Relaxed structures from a DFT study of BCl3 adsorbed on 4H-SiC(0001), with one OH on each top Si atom

They can include metastable forms and reference structures, such as a clean host or a free molecule. Learned potentials proposed many of the starting structures, and made any amorphous part.

A slab (BC48Cl3H24O12Si48), relaxed in r2SCAN+rVV10 with the first 36 atoms held:
136
Lattice="10.6518 0 0 -5.3259 9.2248 0 0 0 32" pbc="T T F"
H 0 0 5
H 5.326 0 5
H 2.663 1.538 5
H 7.989 1.538 5
H 0 3.075 5
H 5.326 3.075 5
H -2.663 4.613 5
H 2.663 4.613 5
H 0 6.15 5
H 5.326 6.15 5
H -2.663 7.688 5
H 2.663 7.688 5
C 0 0 6.098
C 5.326 0 6.098
C 2.663 1.537 6.098
C 7.989 1.537 6.098
C 0 3.075 6.098
C 5.326 3.075 6.098
C -2.663 4.612 6.098
C 2.663 4.612 6.098
C 0 6.15 6.098
C 5.326 6.15 6.098
C -2.663 7.687 6.098
C 2.663 7.687 6.098
Si 3.551 0 6.729
Si 8.877 0 6.729
Si 0.888 1.537 6.729
Si 6.213 1.537 6.729
Si -1.775 3.075 6.729
Si 3.551 3.075 6.729
Si 0.888 4.612 6.729
Si 6.213 4.612 6.729
Si -1.775 6.15 6.729
Si 3.551 6.15 6.729
Si -4.438 7.687 6.729
Si 0.888 7.687 6.729
C 3.551 0.001 8.617
C 8.877 0.001 8.617
C 0.888 1.536 8.617
C 6.214 1.536 8.617
C -1.775 3.076 8.617
C 3.551 3.076 8.617
C 0.888 4.611 8.617
C 6.214 4.611 8.617
C -1.775 6.151 8.617
C 3.551 6.151 8.617
C -4.438 7.686 8.617
C 0.888 7.686 8.617
Si 2.663 1.539 9.246
Si 7.989 1.539 9.246
Si 0 3.073 9.247
Si 5.326 3.073 9.246
Si -2.663 4.614 9.246
Si 2.663 4.614 9.246
Si 0 6.148 9.246
Si 5.326 6.148 9.246
Si -2.663 7.689 9.246
Si 2.663 7.689 9.246
Si -5.326 9.223 9.247
Si 0 9.223 9.246
C 2.663 1.542 11.129
C 7.989 1.542 11.13
C 0 3.07 11.13
C 5.326 3.07 11.129
C -2.663 4.617 11.129
C 2.663 4.616 11.129
C 0 6.145 11.129
C 5.326 6.145 11.13
C -2.663 7.691 11.129
C 2.663 7.691 11.129
C 0 9.22 11.129
C 5.326 9.22 11.13
Si 1.776 0.006 11.765
Si 7.101 0.006 11.763
Si 4.439 1.531 11.764
Si 9.764 1.531 11.766
Si 1.776 3.081 11.764
Si 7.102 3.081 11.764
Si -0.887 4.606 11.764
Si 4.439 4.606 11.764
Si -3.551 6.156 11.765
Si 1.775 6.156 11.764
Si -0.888 7.68 11.764
Si 4.439 7.681 11.765
C 1.781 0.017 13.656
C 7.106 0.016 13.654
C 4.444 1.52 13.655
C 9.769 1.52 13.661
C 1.782 3.091 13.655
C 7.107 3.092 13.655
C -0.882 4.595 13.656
C 4.444 4.595 13.656
C -3.545 6.166 13.658
C 1.78 6.166 13.655
C -0.883 7.67 13.654
C 4.444 7.67 13.657
Si 2.676 1.557 14.265
Si 7.999 1.555 14.265
Si 0.014 3.056 14.265
Si 5.338 3.055 14.262
Si -2.65 4.631 14.265
Si 2.675 4.631 14.265
Si 0.012 6.13 14.265
Si 5.338 6.13 14.267
Si -2.651 7.707 14.266
Si 2.674 7.706 14.263
Si -5.313 9.204 14.267
Si 0.012 9.204 14.264
O 2.781 1.634 15.914
O 8.072 1.635 15.918
O 0.135 2.991 15.911
O 5.448 2.98 15.912
O -2.541 4.702 15.914
O 2.78 4.709 15.913
O 0.114 6.057 15.914
O 5.436 6.054 15.916
O -2.546 7.783 15.914
O 2.777 7.779 15.91
O -5.202 9.131 15.914
O 0.112 9.127 15.911
H 1.984 2.001 16.327
H 7.268 2.034 16.293
H 4.655 2.608 16.329
H 1.981 5.072 16.326
H 7.312 5.055 16.335
H -0.686 5.694 16.325
H 4.636 5.685 16.323
H 1.977 8.134 16.33
H -3.341 8.157 16.326
H -0.684 8.755 16.323
H 4.665 8.75 16.34
H -0.661 2.661 16.354
B 8.357 1.128 18.921
Cl 6.621 1.239 18.923
Cl 3.801 8.791 18.943
Cl -1.327 2.577 18.963

A slab (BC48Cl3H24O12Si48), relaxed in r2SCAN+rVV10 with the first 36 atoms held:
136
Lattice="10.6518 0 0 -5.3259 9.2248 0 0 0 32" pbc="T T F"
H 0 0 5
H 5.326 0 5
H 2.663 1.538 5
H 7.989 1.538 5
H 0 3.075 5
H 5.326 3.075 5
H -2.663 4.613 5
H 2.663 4.613 5
H 0 6.15 5
H 5.326 6.15 5
H -2.663 7.688 5
H 2.663 7.688 5
C 0 0 6.098
C 5.326 0 6.098
C 2.663 1.537 6.098
C 7.989 1.537 6.098
C 0 3.075 6.098
C 5.326 3.075 6.098
C -2.663 4.612 6.098
C 2.663 4.612 6.098
C 0 6.15 6.098
C 5.326 6.15 6.098
C -2.663 7.687 6.098
C 2.663 7.687 6.098
Si 3.551 0 6.729
Si 8.877 0 6.729
Si 0.888 1.537 6.729
Si 6.213 1.537 6.729
Si -1.775 3.075 6.729
Si 3.551 3.075 6.729
Si 0.888 4.612 6.729
Si 6.213 4.612 6.729
Si -1.775 6.15 6.729
Si 3.551 6.15 6.729
Si -4.438 7.687 6.729
Si 0.888 7.687 6.729
C 3.551 0.001 8.617
C 8.877 0.001 8.617
C 0.888 1.536 8.617
C 6.214 1.536 8.617
C -1.775 3.076 8.617
C 3.551 3.076 8.617
C 0.888 4.611 8.617
C 6.213 4.611 8.617
C -1.775 6.151 8.617
C 3.551 6.151 8.617
C -4.438 7.686 8.617
C 0.888 7.686 8.617
Si 2.663 1.539 9.246
Si 7.989 1.539 9.246
Si 0 3.073 9.246
Si 5.326 3.073 9.247
Si -2.663 4.614 9.246
Si 2.663 4.614 9.246
Si 0 6.148 9.246
Si 5.326 6.148 9.247
Si -2.663 7.689 9.246
Si 2.663 7.689 9.246
Si -5.326 9.223 9.246
Si 0 9.223 9.246
C 2.663 1.542 11.129
C 7.989 1.542 11.129
C 0 3.07 11.129
C 5.326 3.071 11.13
C -2.663 4.617 11.129
C 2.663 4.617 11.129
C 0 6.145 11.129
C 5.326 6.146 11.13
C -2.663 7.692 11.129
C 2.663 7.692 11.13
C 0 9.221 11.129
C 5.326 9.22 11.13
Si 1.776 0.006 11.764
Si 7.101 0.007 11.764
Si 4.438 1.531 11.765
Si 9.764 1.531 11.764
Si 1.775 3.081 11.764
Si 7.101 3.081 11.765
Si -0.888 4.606 11.763
Si 4.438 4.606 11.765
Si -3.55 6.156 11.764
Si 1.775 6.156 11.763
Si -0.888 7.681 11.763
Si 4.438 7.681 11.766
C 1.781 0.017 13.655
C 7.107 0.017 13.654
C 4.444 1.521 13.657
C 9.77 1.521 13.656
C 1.781 3.092 13.656
C 7.106 3.092 13.657
C -0.883 4.595 13.653
C 4.443 4.596 13.657
C -3.544 6.167 13.654
C 1.78 6.166 13.654
C -0.882 7.671 13.655
C 4.443 7.671 13.66
Si 2.675 1.557 14.265
Si 8.002 1.557 14.264
Si 0.012 3.056 14.265
Si 5.338 3.056 14.267
Si -2.651 4.632 14.265
Si 2.674 4.632 14.266
Si 0.011 6.13 14.262
Si 5.34 6.13 14.264
Si -2.65 7.707 14.265
Si 2.673 7.705 14.264
Si -5.312 9.207 14.265
Si 0.012 9.205 14.263
O 2.781 1.633 15.914
O 8.111 1.629 15.913
O 0.113 2.984 15.914
O 5.439 2.98 15.916
O -2.546 4.709 15.913
O 2.778 4.709 15.913
O 0.107 6.051 15.91
O 5.454 6.056 15.911
O -2.545 7.782 15.913
O 2.745 7.785 15.916
O -5.191 9.142 15.913
O 0.125 9.129 15.912
H 1.981 1.99 16.328
H 7.31 1.979 16.334
H -0.688 2.623 16.324
H 4.639 2.616 16.326
H 1.978 5.062 16.333
H 7.309 5.082 16.323
H -0.69 5.676 16.316
H 4.666 5.686 16.338
H -3.343 8.147 16.327
H 1.94 8.181 16.291
H -0.669 8.761 16.331
H 4.662 8.823 16.358
Cl 1.295 7.128 18.887
B 3.024 7.316 18.906
Cl 3.728 8.91 18.925
Cl 4.049 5.91 18.968

A slab (BC48Cl3H24O12Si48), relaxed in r2SCAN+rVV10 with the first 36 atoms held:
136
Lattice="10.6518 0 0 -5.3259 9.2248 0 0 0 32" pbc="T T F"
H 0 0 5
H 5.326 0 5
H 2.663 1.538 5
H 7.989 1.538 5
H 0 3.075 5
H 5.326 3.075 5
H -2.663 4.613 5
H 2.663 4.613 5
H 0 6.15 5
H 5.326 6.15 5
H -2.663 7.688 5
H 2.663 7.688 5
C 0 0 6.098
C 5.326 0 6.098
C 2.663 1.537 6.098
C 7.989 1.537 6.098
C 0 3.075 6.098
C 5.326 3.075 6.098
C -2.663 4.612 6.098
C 2.663 4.612 6.098
C 0 6.15 6.098
C 5.326 6.15 6.098
C -2.663 7.687 6.098
C 2.663 7.687 6.098
Si 3.551 0 6.729
Si 8.877 0 6.729
Si 0.888 1.537 6.729
Si 6.213 1.537 6.729
Si -1.775 3.075 6.729
Si 3.551 3.075 6.729
Si 0.888 4.612 6.729
Si 6.213 4.612 6.729
Si -1.775 6.15 6.729
Si 3.551 6.15 6.729
Si -4.438 7.687 6.729
Si 0.888 7.687 6.729
C 3.551 0.001 8.617
C 8.877 0.001 8.617
C 0.888 1.536 8.617
C 6.214 1.536 8.617
C -1.775 3.076 8.617
C 3.551 3.076 8.617
C 0.888 4.611 8.617
C 6.214 4.611 8.617
C -1.775 6.151 8.617
C 3.551 6.151 8.617
C -4.438 7.686 8.617
C 0.888 7.686 8.617
Si 2.663 1.539 9.246
Si 7.989 1.539 9.246
Si 0 3.073 9.246
Si 5.326 3.073 9.246
Si -2.663 4.614 9.246
Si 2.663 4.614 9.247
Si 0 6.148 9.246
Si 5.326 6.148 9.246
Si -2.663 7.689 9.246
Si 2.663 7.688 9.247
Si -5.326 9.223 9.246
Si 0 9.223 9.246
C 2.663 1.542 11.13
C 7.989 1.542 11.129
C 0.001 3.07 11.129
C 5.326 3.07 11.13
C -2.663 4.617 11.129
C 2.663 4.617 11.131
C 0 6.145 11.13
C 5.326 6.145 11.129
C -2.663 7.692 11.129
C 2.663 7.691 11.13
C 0 9.22 11.129
C 5.326 9.22 11.129
Si 1.776 0.006 11.764
Si 7.102 0.006 11.764
Si 4.439 1.531 11.765
Si 9.764 1.531 11.764
Si 1.776 3.081 11.765
Si 7.101 3.081 11.764
Si -0.887 4.605 11.763
Si 4.439 4.606 11.765
Si -3.55 6.156 11.764
Si 1.775 6.156 11.767
Si -0.888 7.681 11.764
Si 4.439 7.68 11.764
C 1.781 0.017 13.656
C 7.108 0.017 13.654
C 4.444 1.52 13.657
C 9.77 1.52 13.656
C 1.782 3.092 13.657
C 7.106 3.091 13.656
C -0.882 4.594 13.653
C 4.444 4.595 13.657
C -3.545 6.166 13.655
C 1.779 6.167 13.663
C -0.883 7.671 13.655
C 4.445 7.669 13.655
Si 2.675 1.556 14.267
Si 8.001 1.557 14.265
Si 0.013 3.055 14.264
Si 5.338 3.055 14.266
Si -2.651 4.631 14.261
Si 2.675 4.631 14.268
Si 0.008 6.131 14.265
Si 5.339 6.13 14.266
Si -2.652 7.707 14.265
Si 2.677 7.709 14.265
Si -5.313 9.205 14.265
Si 0.014 9.204 14.264
O 2.78 1.63 15.916
O 8.104 1.633 15.914
O 0.118 2.982 15.912
O 5.444 2.978 15.915
O -2.538 4.704 15.91
O 2.793 4.7 15.916
O 0.067 6.043 15.918
O 5.443 6.053 15.914
O -2.551 7.778 15.912
O 2.787 7.79 15.912
O -5.211 9.13 15.914
O 0.13 9.124 15.911
H 1.981 1.994 16.329
H 7.303 1.995 16.325
H -0.679 2.62 16.329
H 4.645 2.615 16.328
H 7.328 5.084 16.333
H -0.732 5.615 16.273
H 4.648 5.677 16.324
H -3.347 8.145 16.328
H 1.999 8.173 16.33
H -0.659 8.757 16.339
H 4.643 8.761 16.324
H 2.001 5.042 16.356
Cl -0.688 4.858 18.944
B 0.12 6.401 18.911
Cl 1.859 6.473 18.872
Cl -0.813 7.869 18.975

A slab (BC48Cl3H24O12Si48), relaxed in r2SCAN+rVV10 with the first 36 atoms held:
136
Lattice="10.6518 0 0 -5.3259 9.2248 0 0 0 32" pbc="T T F"
H 0 0 5
H 5.326 0 5
H 2.663 1.538 5
H 7.989 1.538 5
H 0 3.075 5
H 5.326 3.075 5
H -2.663 4.613 5
H 2.663 4.613 5
H 0 6.15 5
H 5.326 6.15 5
H -2.663 7.688 5
H 2.663 7.688 5
C 0 0 6.098
C 5.326 0 6.098
C 2.663 1.537 6.098
C 7.989 1.537 6.098
C 0 3.075 6.098
C 5.326 3.075 6.098
C -2.663 4.612 6.098
C 2.663 4.612 6.098
C 0 6.15 6.098
C 5.326 6.15 6.098
C -2.663 7.687 6.098
C 2.663 7.687 6.098
Si 3.551 0 6.729
Si 8.877 0 6.729
Si 0.888 1.537 6.729
Si 6.213 1.537 6.729
Si -1.775 3.075 6.729
Si 3.551 3.075 6.729
Si 0.888 4.612 6.729
Si 6.213 4.612 6.729
Si -1.775 6.15 6.729
Si 3.551 6.15 6.729
Si -4.438 7.687 6.729
Si 0.888 7.687 6.729
C 3.55 0.001 8.617
C 8.877 0.001 8.617
C 0.888 1.536 8.617
C 6.213 1.536 8.617
C -1.775 3.076 8.617
C 3.551 3.076 8.617
C 0.888 4.611 8.617
C 6.213 4.611 8.617
C -1.775 6.151 8.617
C 3.551 6.151 8.617
C -4.438 7.686 8.617
C 0.888 7.686 8.617
Si 2.663 1.539 9.246
Si 7.989 1.539 9.246
Si 0 3.073 9.246
Si 5.326 3.073 9.246
Si -2.663 4.614 9.246
Si 2.663 4.614 9.246
Si 0 6.148 9.246
Si 5.326 6.148 9.246
Si -2.663 7.688 9.247
Si 2.663 7.689 9.246
Si -5.326 9.223 9.246
Si 0 9.223 9.246
C 2.663 1.542 11.13
C 7.989 1.542 11.129
C 0 3.07 11.13
C 5.326 3.07 11.129
C -2.663 4.617 11.13
C 2.663 4.616 11.129
C 0 6.145 11.129
C 5.326 6.145 11.13
C -2.663 7.691 11.13
C 2.663 7.691 11.129
C 0 9.22 11.129
C 5.326 9.22 11.129
Si 1.775 0.006 11.765
Si 7.101 0.006 11.763
Si 4.438 1.53 11.764
Si 9.764 1.53 11.765
Si 1.775 3.081 11.764
Si 7.101 3.081 11.764
Si -0.887 4.606 11.764
Si 4.438 4.605 11.763
Si -3.551 6.156 11.766
Si 1.775 6.155 11.763
Si -0.887 7.68 11.764
Si 4.438 7.681 11.764
C 1.78 0.016 13.656
C 7.106 0.017 13.653
C 4.443 1.52 13.656
C 9.77 1.52 13.657
C 1.781 3.091 13.657
C 7.107 3.091 13.655
C -0.882 4.595 13.656
C 4.444 4.594 13.654
C -3.546 6.166 13.661
C 1.781 6.166 13.655
C -0.881 7.669 13.654
C 4.443 7.67 13.654
Si 2.675 1.556 14.267
Si 8.001 1.556 14.265
Si 0.012 3.055 14.266
Si 5.339 3.054 14.263
Si -2.65 4.63 14.266
Si 2.675 4.631 14.262
Si 0.013 6.13 14.265
Si 5.336 6.131 14.264
Si -2.649 7.707 14.264
Si 2.674 7.707 14.262
Si -5.314 9.204 14.267
Si 0.012 9.205 14.264
O 2.777 1.631 15.915
O 8.101 1.628 15.914
O 0.119 2.978 15.914
O 5.448 2.982 15.912
O -2.53 4.693 15.913
O 2.79 4.708 15.911
O 5.406 6.048 15.916
O 0.118 6.054 15.914
O -2.536 7.782 15.911
O 2.769 7.785 15.91
O -5.209 9.124 15.914
O 0.116 9.128 15.913
H 1.976 1.991 16.327
H 7.299 1.989 16.323
H -0.681 2.622 16.33
H 4.647 2.634 16.333
H 1.998 5.076 16.334
H -0.68 5.691 16.328
H 4.598 5.651 16.286
H -3.326 8.152 16.336
H 1.972 8.16 16.316
H -0.681 8.756 16.322
H 4.644 8.768 16.334
H 7.319 5.006 16.357
Cl 6.254 4.748 18.904
B 5.673 6.391 18.913
Cl 3.962 6.707 18.888
Cl -3.85 7.714 19.005
